Relaxed structures: CdAl4Sb4S

In CdAl4Sb4S, every S atom was replaced by O or Se. Each began in the structure of CdAl4Sb4S, and the atoms and the lattice relaxed within its symmetry.

CdAl4Sb4S (R3m), relaxed in PBEsol (VASP):
{"group": "R3m", "cell": {"a": 4.332, "c": 52.495}, "sites": [["Al", "3a", 0, 0, 0.1962], ["Al", "3a", 0, 0, 0.3935], ["Al", "3a", 0, 0, 0.5976], ["Al", "3a", 0, 0, 0.7948], ["Cd", "3a", 0, 0, 0.0002], ["S", "3a", 0, 0, 0.3501], ["Sb", "3a", 0, 0, 0.1453], ["Sb", "3a", 0, 0, 0.5467], ["Sb", "3a", 0, 0, 0.7439], ["Sb", "3a", 0, 0, 0.9478]]}

CdAl4Sb4O (R3m), unstable to distortion according to a learned potential, relaxed in PBEsol (VASP):
{"group": "R3m", "cell": {"a": 4.289, "c": 50.217}, "sites": [["Al", "3a", 0, 0, 0.1965], ["Al", "3a", 0, 0, 0.3861], ["Al", "3a", 0, 0, 0.6014], ["Al", "3a", 0, 0, 0.7916], ["Cd", "3a", 0, 0, 0.0071], ["O", "3a", 0, 0, 0.3511], ["Sb", "3a", 0, 0, 0.1433], ["Sb", "3a", 0, 0, 0.5482], ["Sb", "3a", 0, 0, 0.7385], ["Sb", "3a", 0, 0, 0.9525]]}

CdAl4Sb4O (R3m), unstable to distortion according to a learned potential, relaxed in r2SCAN (VASP):
{"group": "R3m", "cell": {"a": 4.301, "c": 50.396}, "sites": [["Al", "3a", 0, 0, 0.1964], ["Al", "3a", 0, 0, 0.3863], ["Al", "3a", 0, 0, 0.6011], ["Al", "3a", 0, 0, 0.7917], ["Cd", "3a", 0, 0, 0.0069], ["O", "3a", 0, 0, 0.3517], ["Sb", "3a", 0, 0, 0.1433], ["Sb", "3a", 0, 0, 0.548], ["Sb", "3a", 0, 0, 0.7387], ["Sb", "3a", 0, 0, 0.9522]]}

CdAl4Sb4Se (R3m), relaxed in PBEsol (VASP):
{"group": "R3m", "cell": {"a": 4.356, "c": 53.128}, "sites": [["Al", "3a", 0, 0, 0.1962], ["Al", "3a", 0, 0, 0.3956], ["Al", "3a", 0, 0, 0.5966], ["Al", "3a", 0, 0, 0.7958], ["Cd", "3a", 0, 0, 0.9982], ["Sb", "3a", 0, 0, 0.1458], ["Sb", "3a", 0, 0, 0.5462], ["Sb", "3a", 0, 0, 0.7454], ["Sb", "3a", 0, 0, 0.9464], ["Se", "3a", 0, 0, 0.3501]]}
